Relaxed point defects in TeF6 (R-3)

Each is one defect in a periodic cell, named by the atoms that it adds and removes. Nearby atoms may have rearranged, and its site needn't be the most stable one. Unless it was free, the lattice is the bulk crystal's, which may come from another functional.

One Te vacancy (F78Te12), relaxed in r2SCAN+rVV10:
90
Lattice="-2.4659 9.966 4.5633 9.8638 -2.8474 4.5633 7.3978 7.1186 -4.5633" pbc="T T T"
F 6.456 8.023 -3.326
F 6.648 6.645 -3.202
F 5.928 4.292 -1.064
F 10.812 4.29 -1.087
F 13.107 5.506 -1.082
F 3.217 5.629 -1.079
F 8.181 5.558 -1.064
F 10.571 7.229 -1.096
F 8.345 8.545 -1.09
F 8.093 11.565 -1.052
F 5.866 12.894 -1.089
F 3.256 3.038 -1.005
F 5.694 9.815 -1.015
F 5.614 7.21 -0.909
F 1.193 1.183 -0.624
Te 12.304 4.241 -0.018
Te 7.424 4.27 0.001
Te 2.497 4.353 0.027
Te 9.84 8.531 -0.026
Te 7.356 12.888 -0.015
Te 4.898 8.574 0.079
F 1.609 0.473 0.505
F 4.281 1.336 1.006
F 11.511 2.97 1.042
F 13.792 4.196 1.047
F 11.59 5.568 1.031
F 9.078 7.243 1.038
F 1.48 8.515 1.046
F 11.337 8.506 1.036
F 9.103 9.837 1.034
F 11.529 11.463 1.019
F 3.933 12.838 1.032
F 6.612 14.221 1.005
F 9.133 1.272 1.088
F 6.66 2.98 1.061
F 8.922 4.249 1.061
F 4.011 4.397 1.064
F 6.695 5.571 1.071
F 1.74 5.675 1.051
F 14.035 7.183 1.089
F 6.392 8.568 1.145
F 4.175 9.921 1.094
F 6.586 11.618 1.063
F 8.847 12.879 1.056
F 1.772 3.105 1.154
F 4.098 7.332 1.168
F 5.566 4.308 3.41
F 1.137 10.002 3.393
F 5.926 1.341 3.502
F 10.855 1.44 3.541
F 8.185 2.613 3.509
F 3.214 2.698 3.481
F 10.594 4.392 3.473
F 3.383 5.718 3.51
F 8.357 5.692 3.478
F 5.692 6.908 3.468
F 0.729 7.043 3.472
F 10.601 6.986 3.503
F 3.315 8.635 3.541
F 8.139 8.631 3.527
F 13.027 8.639 3.511
F 5.906 9.948 3.534
F 10.767 9.919 3.521
F 3.39 11.244 3.51
F 8.162 11.22 3.525
F 12.997 11.228 3.46
F 5.695 12.934 3.501
F 10.551 12.889 3.484
F 8.168 0.01 3.562
F 13.284 5.736 3.553
Te 4.914 5.619 4.517
Te 9.848 5.679 4.548
Te 2.561 9.974 4.544
Te 7.412 1.338 4.579
Te 7.405 9.933 4.592
Te 12.282 9.95 4.558
F 6.45 5.507 5.507
F 6.664 2.658 5.611
F 9.094 4.37 5.594
F 4.273 6.925 5.638
F 9.1 6.958 5.631
F 1.71 8.722 5.584
F 11.548 11.263 5.612
F 8.896 1.332 5.662
F 6.653 8.64 5.655
F 11.56 8.669 5.656
F 4.011 9.927 5.668
F 8.898 9.919 5.662
F 6.414 6.788 7.811
F 7.511 5.93 7.917
